Relaxed point defects in HgBe2Te3 (Cmc21)

Each is one defect in a periodic cell, named by the atoms that it adds and removes. Nearby atoms may have rearranged, and its site needn't be the most stable one. Unless it was free, the lattice is the bulk crystal's, which may come from another functional.

One interstitial H atom (Be16HHg8Te24, charge +1), loosely relaxed in r2SCAN+rVV10:
49
Lattice="0 7.2223 -6.8584 0 7.2223 6.8584 12.4783 0 0" pbc="T T T"
Te 3.904 6.157 -4.397
Te 8.526 6.157 -4.391
Te 2.315 9.767 -4.402
Te 10.116 9.768 -4.402
Te 12.458 5.717 -4.024
Te 6.219 9.353 -4.041
Hg 12.455 8.455 -3.592
Be 2.146 4.773 -3.449
Be 10.289 4.773 -3.45
Hg 6.212 4.875 -3.411
Be 4.079 8.378 -3.428
Be 8.358 8.38 -3.419
Te 3.919 1.075 -0.97
Te 8.507 1.077 -0.964
Te 2.39 4.667 -0.998
Te 10.041 4.664 -0.998
Te 3.883 8.314 -0.974
Te 8.54 8.319 -0.965
Te 2.315 11.959 -0.963
Te 10.116 11.958 -0.966
Te 12.45 9 -0.726
Te 12.456 1.501 -0.631
Te 6.219 5.128 -0.613
Te 6.219 12.322 -0.613
H 12.464 7.435 -0.093
Be 2.162 2.434 -0.008
Hg 6.21 2.385 0.027
Be 10.271 2.435 -0.009
Be 4.088 6.111 0.025
Be 8.348 6.109 0.033
Hg 6.208 9.582 0.032
Be 2.202 9.752 0.022
Be 10.224 9.755 0.023
Hg 12.453 13.199 0.019
Be 4.098 13.314 0.012
Be 8.339 13.313 0.019
Hg 12.455 5.27 0.161
Te 3.899 6.149 2.464
Te 8.533 6.148 2.472
Te 2.321 9.763 2.461
Te 10.104 9.766 2.461
Te 6.217 9.351 2.822
Te 12.459 5.769 2.87
Be 2.142 4.773 3.438
Be 10.297 4.771 3.435
Hg 6.213 4.871 3.449
Be 4.083 8.367 3.437
Be 8.35 8.369 3.444
Hg 12.453 8.577 3.421

One interstitial H atom (Be16HHg8Te24, charge -1), loosely relaxed in r2SCAN+rVV10:
49
Lattice="0 7.2223 -6.8584 0 7.2223 6.8584 12.4783 0 0" pbc="T T T"
Te 3.929 6.129 -4.417
Te 8.583 6.147 -4.391
Te 2.368 9.737 -4.418
Te 10.224 9.723 -4.298
Te 0.035 5.692 -4.07
Te 6.255 9.312 -4.047
Be 2.173 4.735 -3.435
Be 10.354 4.748 -3.446
Hg 6.257 4.879 -3.419
Hg 0.058 8.436 -3.44
Be 4.116 8.356 -3.429
Be 8.419 8.384 -3.38
Te 8.566 1.052 -0.982
Te 2.353 4.656 -0.977
Te 10.174 4.775 -1.006
Te 3.909 8.294 -0.974
Te 2.332 11.889 -0.974
Te 8.542 8.349 -0.934
Te 10.215 11.933 -0.923
Te 6.232 5.113 -0.631
Te 0.013 8.69 -0.616
Te 6.263 12.322 -0.632
Te 12.446 1.579 -0.537
Hg 6.206 2.315 -0.013
Be 2.161 2.394 -0.036
Hg 0.043 5.931 0.031
Be 4.097 6.067 -0.021
Be 8.397 6.097 -0.016
Hg 6.208 9.591 0.016
Be 2.145 9.67 0.002
Be 10.358 9.692 0.019
Hg 0.075 13.326 -0.028
Be 4.108 13.269 -0.022
Be 8.413 13.292 0.015
Be 9.351 2.947 0.352
H 8.27 3.539 0.907
Te 3.933 6.122 2.444
Te 8.599 6.138 2.456
Te 2.346 9.732 2.45
Te 10.207 9.728 2.476
Te 0.016 5.72 2.827
Te 6.263 9.338 2.808
Be 2.165 4.737 3.424
Hg 6.28 4.849 3.401
Be 4.117 8.351 3.404
Be 8.417 8.363 3.432
Be 10.348 4.737 3.483
Hg 0.063 8.468 3.591
Te 3.91 8.252 5.847

One interstitial H atom (Be16HHg8Te24, atomic moments summing to 0.6 μB), relaxed in r2SCAN+rVV10:
49
Lattice="0 7.2223 -6.8584 0 7.2223 6.8584 12.4783 0 0" pbc="T T T"
Te 3.904 6.146 -4.389
Te 8.529 6.145 -4.381
Te 2.329 9.758 -4.4
Te 10.105 9.762 -4.402
Te 12.459 5.717 -3.973
Te 6.218 9.347 -4.031
Hg 12.456 8.474 -3.535
Be 2.156 4.745 -3.417
Be 10.282 4.741 -3.419
Hg 6.214 4.875 -3.393
Be 4.075 8.368 -3.416
Be 8.363 8.371 -3.414
Te 3.928 1.07 -0.963
Te 8.499 1.07 -0.96
Te 2.422 4.615 -0.991
Te 10.007 4.607 -0.993
Te 3.858 8.307 -0.96
Te 8.569 8.311 -0.96
Te 2.336 11.996 -0.938
Te 10.088 11.992 -0.943
Te 12.458 9.19 -0.776
Te 12.456 1.507 -0.632
Te 6.218 5.15 -0.598
Te 6.217 12.293 -0.605
H 12.445 7.392 -0.326
Be 2.161 2.431 0
Hg 6.211 2.404 0.023
Be 10.271 2.427 -0.002
Hg 12.451 5.589 0.011
Be 4.063 6.088 0.023
Be 8.372 6.087 0.023
Hg 6.211 9.534 0.016
Be 2.186 9.785 0.025
Be 10.247 9.785 0.02
Be 4.118 13.318 0.021
Be 8.316 13.315 0.027
Hg 12.448 13.215 0.061
Te 3.885 6.146 2.472
Te 8.544 6.144 2.473
Te 2.295 9.744 2.467
Te 10.138 9.745 2.461
Te 6.22 9.348 2.818
Te 12.456 5.682 2.864
Hg 6.215 4.883 3.449
Be 4.077 8.371 3.437
Be 8.362 8.373 3.441
Hg 12.454 8.429 3.409
Be 2.135 4.758 3.466
Be 10.301 4.758 3.461
